Relaxed structures from a DFT study of gaseous Ti(NMe2)(OH)3; name: (dimethylamido)trihydroxotitanium

They can include metastable forms and fragments. An ion may have rearranged or come apart. Learned potentials proposed many of the starting structures.

The neutral form of Ti(NMe2)(OH)3 (2 C, 9 H, 1 N, 3 O and 1 Ti atoms, singlet), relaxed in ωB97X-D3(BJ):
16
pbc="F F F"
Ti 0.869 -0.924 0.062
C -0.19 1.718 0.704
N -0.4 0.444 0.04
C -1.663 0.347 -0.665
H 0.773 1.719 1.236
H -0.186 2.554 -0.021
H -0.988 1.916 1.444
H -2.516 0.507 0.021
H -1.776 -0.651 -1.116
H -1.734 1.102 -1.472
O 1.972 -0.749 -1.374
H 1.926 -0.135 -2.112
O 1.845 -0.755 1.584
H 1.914 -1.328 2.353
O -0.013 -2.501 -0.063
H 0.165 -3.264 -0.621

The cation of Ti(NMe2)(OH)3 (2 C, 9 H, 1 N, 3 O and 1 Ti atoms, charge +1, doublet), relaxed in ωB97X-D3(BJ):
16
pbc="F F F"
Ti 0.892 -1.046 -0.098
C -0.049 1.773 0.566
N -0.491 0.501 0.058
C -1.867 0.408 -0.354
H 1.042 1.797 0.685
H -0.382 2.588 -0.101
H -0.521 1.941 1.553
H -2.519 1.008 0.3
H -2.192 -0.64 -0.385
H -1.944 0.828 -1.378
O 1.948 -0.533 -1.399
H 2.834 -0.317 -1.711
O 1.658 -1.051 1.48
H 1.852 -1.551 2.282
O -0.059 -2.476 -0.457
H -0.202 -3.23 -1.042

The anion of Ti(NMe2)(OH)3 (2 C, 9 H, 1 N, 3 O and 1 Ti atoms, charge -1, doublet), relaxed in ωB97X-D3(BJ):
16
pbc="F F F"
Ti 1.031 -0.925 -0.001
C -0.114 1.826 0.469
N -0.369 0.479 0.039
C -1.74 0.284 -0.35
H 0.943 1.946 0.763
H -0.322 2.583 -0.326
H -0.734 2.125 1.349
H -2.457 0.495 0.481
H -1.894 -0.759 -0.671
H -2.047 0.95 -1.193
O 2.389 -0.446 -1.275
H 2.115 -0.18 -2.158
O 1.666 -1.242 1.786
H 1.017 -1.388 2.481
O 0.015 -2.461 -0.643
H 0.499 -3.287 -0.751
